Relaxed surfaces of SiO2 (Im-3m)

Miller indices refer to the conventional cell with roughly a = 14.9 Å. A slab's termination, or an adsorbate's site, needn't be the most stable one. Unless it was free, the lattice is the bulk crystal's, which may come from another functional.

A (510) slab (192 O and 96 Si atoms), relaxed in r2SCAN:
288
Lattice="14.9053 0 0 -7.4527 38.0013 0 0 0 25.4839" pbc="T T F"
O -0.059 5.058 7.114
Si 13.143 4.951 7.159
O 5.343 11.892 7.235
O -2.204 34.764 7.155
O 9.613 11.875 7.27
O 7.386 33.841 7.304
O 4.588 34.261 7.333
O -4.898 34.519 7.307
O 4.883 1.133 7.604
O 0.066 8.06 7.564
Si 9.162 18.053 7.62
Si 1.784 8.146 7.71
Si 1.357 5.081 7.79
O 3.886 36.92 7.842
O 9.809 1.18 7.919
O 12.81 6.456 7.917
O 7.527 18.467 7.876
O -3.529 21.739 7.884
O 3.578 21.758 7.915
O 8.105 25.327 7.912
Si -6.067 33.737 7.924
O 2.078 6.461 7.972
Si -3.437 35.235 7.956
O -3.906 36.782 7.973
O 9.942 19.392 8.093
Si 5.966 33.935 8.144
O 2.052 3.743 8.207
O 5.067 19.441 8.169
O 2.315 1.057 8.305
O 12.459 1.204 8.331
O 12.856 3.872 8.331
Si -1.31 7.772 8.251
Si 6.043 18.219 8.272
O 6.787 25.891 8.288
Si 3.813 0.327 8.413
Si 4.293 35.511 8.418
Si 11.022 0.408 8.519
O -0.042 2.207 8.502
Si 5.902 12.511 8.555
Si 9.042 12.515 8.58
O 5.727 14.186 8.583
O 9.218 14.175 8.606
O 5.46 16.824 8.636
O 9.501 16.818 8.585
Si -3.864 20.363 8.746
Si 3.922 20.427 8.817
Si 1.518 2.293 8.876
Si 13.306 2.412 8.911
O 7.469 12.256 8.914
O 9.905 23.79 9.033
O 5.042 23.862 8.967
O 5.879 35.342 8.992
O -2.546 19.508 9.131
O 5.906 32.646 9.112
O 1.931 8.75 9.225
O 12.966 8.812 9.237
O 2.672 19.5 9.209
Si -3.896 22.65 9.225
Si 3.958 22.722 9.231
O -5.928 32.802 9.17
Si 8.759 24.859 9.373
Si 5.957 15.446 9.498
Si 9.039 15.502 9.45
Si 6.11 24.954 9.496
O -3.533 34.67 9.509
O 3.334 34.983 9.617
O 0.054 19.415 9.714
O 5.08 12.022 9.905
O 9.85 11.999 9.932
O 7.487 15.779 9.862
O -2.576 23.287 9.901
O 2.64 23.327 9.927
O 4.093 0.264 10.035
O 10.484 21.281 10.014
O 4.517 21.361 10.037
O 10.917 0.089 10.134
O 0.027 10.356 10.1
O 7.436 24.22 10.101
O 2.535 11.186 10.155
O 12.407 11.197 10.184
Si 1.583 9.905 10.305
Si -1.443 19.641 10.315
O 9.328 26.08 10.253
Si -1.513 9.962 10.366
Si 1.518 19.655 10.362
O 0.033 23.157 10.416
O 1.712 2.533 10.46
O 13.176 2.527 10.517
O 5.387 25.966 10.512
Si 5.883 32.573 10.745
Si 3.763 12.042 10.791
Si 11.161 12.044 10.823
O 5.07 15.491 10.83
O 9.903 15.522 10.803
Si -5.999 32.632 10.824
Si -1.449 22.716 10.917
Si 1.51 22.744 10.941
O 3.235 13.567 11.008
O 11.692 13.562 11.023
O -1.525 21.105 10.977
O 1.623 21.13 10.99
O -5.594 31.113 11.138
Si -3.796 34.746 11.082
O 5.51 31.066 11.161
Si 3.708 34.769 11.182
O -2.487 16.034 11.343
O 7.386 32.94 11.256
O 2.573 16.069 11.36
O 9.245 28.49 11.35
O 4.84 33.624 11.36
O -1.739 18.555 11.462
O 1.808 18.58 11.522
O 5.574 28.456 11.46
O -4.998 33.704 11.454
O -4.261 36.226 11.523
Si -3.727 37.759 11.494
Si 3.741 14.978 11.596
Si 11.206 14.993 11.586
Si 8.985 26.909 11.611
O 0.038 16.622 11.7
Si 3.761 37.724 11.652
O -1.678 9.216 11.782
O 1.751 9.224 11.76
Si 5.86 26.89 11.773
O 4.228 36.171 11.798
Si 1.527 1.86 11.919
O -2.496 34.312 11.94
Si 13.409 1.854 11.96
Si -1.483 17.069 12.035
O 7.44 26.669 12.007
O 2.385 34.293 11.964
O 0.02 1.299 12.076
Si 1.542 17.079 12.057
Si 8.975 29.878 12.14
O 12.399 0.646 12.248
O 2.556 0.661 12.156
Si 5.873 29.874 12.191
O 4.1 11.419 12.251
O 10.846 11.404 12.278
O -1.73 23.27 12.392
O 1.777 23.298 12.417
O -2.412 37.874 12.423
O 7.432 29.968 12.594
O 2.44 37.953 12.564
O -4.993 26.377 12.8
O -0.048 34.355 12.856
O 1.788 3.026 13.008
O 13.186 3.026 13.048
O 10.838 14.924 13.148
O 5.047 26.423 13.07
O 4.091 14.896 13.162
O -2.519 25.647 13.208
O 2.539 25.668 13.253
Si -1.602 34.441 13.269
Si 1.502 34.448 13.295
Si 1.555 9.239 13.358
Si -1.47 9.253 13.39
O 0.006 25.008 13.363
O -0.021 37.65 13.441
Si -1.503 24.443 13.477
Si 1.52 24.46 13.513
O -5.017 29.996 13.454
O 5.007 30.033 13.537
O -1.69 17.105 13.633
O 0.049 9.696 13.722
O 1.742 17.097 13.665
O 3.172 28.153 13.736
Si -1.592 37.412 13.711
Si 3.753 11.329 13.815
Si 11.219 11.343 13.842
Si -3.73 26.544 13.796
O -3.23 28.088 13.763
Si 1.54 37.429 13.784
O 1.817 7.739 13.902
Si 3.674 26.615 13.908
O -2.517 30.616 13.929
O 13.173 7.764 13.952
O -1.88 35.845 14.035
O 1.8 35.852 14.045
O 2.585 10.242 14.066
O 12.43 10.295 14.069
O 2.547 30.704 14.137
O -0.009 31.38 14.194
Si -3.7 29.545 14.271
Si 3.685 29.566 14.332
O -1.944 33.208 14.277
O 1.854 33.254 14.324
O 1.643 5.19 14.438
O 13.394 5.212 14.438
O 3.247 12.739 14.408
O 11.705 12.775 14.398
Si 1.528 3.578 14.488
Si 13.473 3.6 14.513
O 5.086 10.821 14.578
O 9.919 10.811 14.628
Si 3.77 14.263 14.619
Si 11.165 14.294 14.606
Si -1.539 31.688 14.594
Si 1.484 31.748 14.731
O -1.733 23.762 14.926
O 5.397 0.336 14.972
O 0.052 3.166 15.016
O 1.719 23.795 14.965
O 9.361 0.269 15.13
Si 1.53 6.667 15.062
Si 13.473 6.677 15.099
Si 1.542 16.349 15.076
Si -1.553 16.421 15.089
O -2.515 15.153 15.247
O 7.444 2.096 15.341
O 2.524 15.109 15.257
O -0.001 15.956 15.312
O -4.136 26.069 15.256
O 4.534 4.959 15.4
O 10.501 5.041 15.407
O 3.924 26.249 15.432
O 2.662 2.991 15.497
O 12.352 3.04 15.542
O 5.078 14.306 15.51
O 9.845 14.314 15.488
O 7.498 10.543 15.556
O 0.063 6.905 15.704
O -3.95 29.564 15.845
Si 5.966 10.873 15.914
O 4.044 29.367 15.905
Si 6.127 1.365 15.967
Si 8.783 1.462 16.042
Si 9.046 10.825 15.976
Si 3.972 3.599 16.206
Si 11.026 3.676 16.204
O 2.681 6.822 16.218
O 1.943 17.496 16.219
O -1.901 17.583 16.161
O -1.647 31.499 16.246
O 12.37 6.816 16.283
O 9.922 2.536 16.389
O 1.432 31.681 16.363
O 5.055 2.461 16.485
O 7.463 14.068 16.509
Si -1.588 23.998 16.514
O 1.49 28.988 16.484
Si 3.929 5.895 16.615
Si 1.533 23.92 16.567
Si 11.052 5.964 16.673
O 5.469 9.497 16.78
O 9.51 9.509 16.841
O 5.725 12.135 16.824
O 9.213 12.149 16.827
Si 9.037 13.809 16.841
Si 5.897 13.81 16.864
O -0.039 24.103 16.927
Si -3.924 25.941 16.887
Si 3.778 25.937 17.043
O -2.425 25.222 17.051
Si 3.066 28.837 17.09
O 6.816 0.441 17.177
Si 6.05 8.103 17.151
Si 1.29 18.541 17.187
O -2.113 22.541 17.175
O 1.996 22.47 17.159
O 2.332 25.146 17.178
O 5.073 6.882 17.265
O 9.951 6.935 17.321
Si 1.369 30.394 17.33
O -3.689 27.465 17.411
Si -4.118 29.022 17.398
O 8.156 0.974 17.508
O 3.58 4.566 17.516
O 11.384 4.592 17.543
O 7.535 7.857 17.546
O -2.119 19.83 17.457
O 2.05 19.874 17.513
Si -1.512 30.551 17.483
Si -1.411 21.218 17.625
O 9.877 25.093 17.603
Si -1.799 18.149 17.693
O 4.963 25.157 17.688
O 3.461 27.436 17.694
Si 9.17 8.271 17.802
O -0.085 18.246 17.874
O -2.665 29.727 18.077
O -0.071 30.472 18.135
O 5.323 14.425 18.179
O 9.6 14.453 18.154
O -5.365 29.529 18.153
O 2.737 30.088 18.165
O -0.004 21.255 18.319
Si 1.699 21.363 18.301

A (110) slab (48 O and 24 Si atoms), relaxed in r2SCAN with the first 28 atoms held:
72
Lattice="12.9084 0 0 -4.3028 12.1702 0 0 0 22.7136" pbc="T T F"
O 11.534 0.972 9.505
O -2.929 11.199 9.505
O 3.195 0.762 10.195
O -0.347 3.267 10.195
O 8.952 8.903 10.195
O 5.41 11.408 10.195
Si 4.676 1.257 10.584
Si -0.373 4.828 10.584
Si 8.979 7.342 10.584
Si 3.929 10.913 10.584
O 4.649 2.818 10.972
O 1.107 5.323 10.972
O 7.498 6.847 10.972
O 3.956 9.352 10.972
O 5.677 5.113 11.663
O 2.929 7.057 11.663
O 5.184 0.375 11.838
O -1.374 5.013 11.838
O 9.98 7.158 11.838
O 3.422 11.795 11.838
Si 4.676 3.935 12.13
Si 2.151 5.72 12.13
Si 6.454 6.45 12.13
Si 3.929 8.235 12.13
O 3.195 4.519 12.364
O 5.41 7.651 12.364
Si 6.454 0 12.761
Si -2.151 6.085 12.761
O 9.593 2.344 6.396
O -0.988 9.826 6.396
Si 8.958 0.869 6.815
Si 10.772 3.435 6.815
Si -2.167 8.735 6.815
Si -0.352 11.301 6.815
O 7.474 0.869 7.451
O 10.277 4.834 7.451
O -1.672 7.336 7.451
O 1.132 11.301 7.451
O 2.926 0.027 7.662
O -0.95 2.768 7.662
O 9.556 9.402 7.662
O 5.679 12.143 7.662
Si 6.454 0 8.404
Si -2.151 6.085 8.404
O 1.101 1.557 8.757
O 7.505 10.614 8.757
Si 2.146 0.368 9.065
Si -0.368 2.146 9.065
Si 8.974 10.024 9.065
Si 6.459 11.802 9.065
O 5.626 1.054 9.273
O -0.882 5.655 9.273
O 9.488 6.515 9.273
O 2.98 11.117 9.273
O 5.2 3.268 13.484
O 1.348 5.992 13.484
O 7.258 6.179 13.484
O 3.406 8.902 13.484
O 6.889 1.28 13.616
O 9.695 5.249 13.616
O -1.09 6.922 13.616
O 1.717 10.89 13.616
O 7.692 3.689 14.229
O 0.914 8.481 14.229
Si 6.436 2.659 14.367
Si 8.244 5.216 14.367
Si 0.362 6.954 14.367
Si 2.17 9.511 14.367
O 6.022 2.414 15.882
O 8.337 5.687 15.882
O 0.269 6.483 15.882
O 2.583 9.756 15.882

A (211) slab (96 O and 48 Si atoms), relaxed in r2SCAN with the first 90 atoms held:
144
Lattice="12.9084 0 0 0 21.0793 0 0 0 29.4706" pbc="T T F"
O 3.956 0 11.244
Si 10.757 3.724 11.328
O 7.724 6.524 11.317
O 7.724 14.556 11.317
Si 10.757 17.356 11.328
O 9.98 2.333 11.592
O 9.98 18.746 11.592
Si 6.454 3.092 11.693
Si 6.454 7.447 11.693
Si 6.454 13.632 11.693
Si 6.454 17.987 11.693
O 2.929 2.333 11.794
O 2.929 18.746 11.794
O 8.952 0 12.141
Si 2.151 3.724 12.057
O 5.184 6.524 12.068
O 5.184 14.556 12.068
Si 2.151 17.356 12.057
O 7.498 2.169 12.497
O 3.195 4.881 12.455
O 3.195 16.198 12.455
O 7.498 18.91 12.497
Si 8.979 1.546 12.585
Si 8.979 19.533 12.585
O 11.534 4.191 12.664
O 11.534 16.889 12.664
O 5.677 4.016 12.765
O 5.677 17.063 12.765
O 6.864 8.371 12.945
O 6.864 12.709 12.945
Si 4.676 5.27 12.95
Si 4.676 15.809 12.95
O 1.107 3.489 13.259
O 1.107 17.59 13.259
Si 12.535 3.724 13.843
Si 12.535 17.356 13.843
O 9.487 1.683 14.112
O 9.487 19.396 14.112
O 6.044 10.54 14.197
Si 6.454 8.994 14.371
Si 6.454 12.086 14.371
O 12.027 2.333 14.488
O 4.649 5.658 14.511
O 4.649 15.421 14.511
O 12.027 18.746 14.488
O 12.562 4.881 14.96
O 5.184 8.207 14.983
O 5.184 12.873 14.983
O 12.562 16.198 14.96
Si 10.757 1.546 15.1
Si 10.757 19.533 15.1
O 11.167 0 15.273
O 7.724 8.857 15.358
O 7.724 12.223 15.358
Si 4.676 6.816 15.628
Si 4.676 14.263 15.628
O 3.195 7.051 16.212
O 3.195 14.029 16.212
O 10.347 2.169 16.526
Si 12.535 5.27 16.521
Si 12.535 15.809 16.521
O 10.347 18.91 16.526
O 11.534 6.524 16.705
O 11.534 14.556 16.705
O 5.677 6.349 16.806
O 5.677 14.73 16.806
Si 8.232 8.994 16.885
Si 8.232 12.086 16.885
O 1.107 5.658 17.016
O 9.713 8.371 16.974
O 9.713 12.709 16.974
O 1.107 15.421 17.016
O 8.259 10.54 17.329
O 12.027 4.016 17.403
Si 2.151 6.816 17.413
Si 2.151 14.263 17.413
O 12.027 17.063 17.403
O 1.374 8.207 17.677
O 1.374 12.873 17.677
Si 10.757 3.092 17.778
Si 10.757 7.447 17.778
Si 10.757 13.632 17.778
Si 10.757 17.987 17.778
O 7.232 8.207 17.879
O 7.232 12.873 17.879
Si 6.454 6.816 18.142
Si 6.454 14.263 18.142
O 9.487 4.016 18.153
O 0.347 10.54 18.226
O 9.487 17.063 18.153
O 2.75 18.793 6.672
Si 2.353 19.458 7.969
O 1.79 21.052 7.958
O 0.386 4.895 8.296
Si 1.951 1.343 8.684
O 0.886 18.778 8.669
O 0.762 2.288 8.906
O 3.38 1.641 9.296
O 3.335 19.427 9.293
Si 0.327 3.904 9.451
Si 0.403 17.805 9.747
O 11.793 3.497 10.142
O 11.783 17.649 10.078
Si 8.232 5.255 10.431
O 6.238 12.868 10.362
O 7.216 4.005 10.593
O 7.313 17.128 10.58
O 1.379 4.099 10.711
O 1.338 16.951 10.679
Si 3.946 1.556 10.845
O 9.812 16.167 10.761
Si 3.921 19.538 10.771
O 5.423 2.159 10.871
O 5.403 18.88 10.865
O 9.692 4.892 10.97
Si 8.263 15.932 10.962
O 7.539 15.405 18.476
Si 8.968 5.364 18.63
O 7.441 5.589 18.59
O 11.805 8.346 18.591
Si 0.361 12.081 18.638
O 11.805 12.707 18.586
O 2.965 6.345 18.702
Si 0.399 8.984 18.703
O 2.911 14.683 18.75
O 10.002 14.579 18.815
O 9.932 6.562 18.896
O 11.036 2.224 19.047
Si 8.96 15.8 19.181
O 5.421 7.071 19.314
O 5.385 14.018 19.306
Si 3.952 6.662 19.982
Si 3.98 14.492 19.988
O 0.925 8.9 20.202
O 0.974 12.197 20.164
O 3.392 8.056 20.618
Si 2.419 11.9 20.74
O 3.484 13.017 20.698
O 8.972 16.242 20.668
O 4.104 5.443 20.959
O 3.993 15.655 21.012
O 2.752 10.472 21.227
Si 2.164 8.86 21.297
O 1.713 8.509 22.743
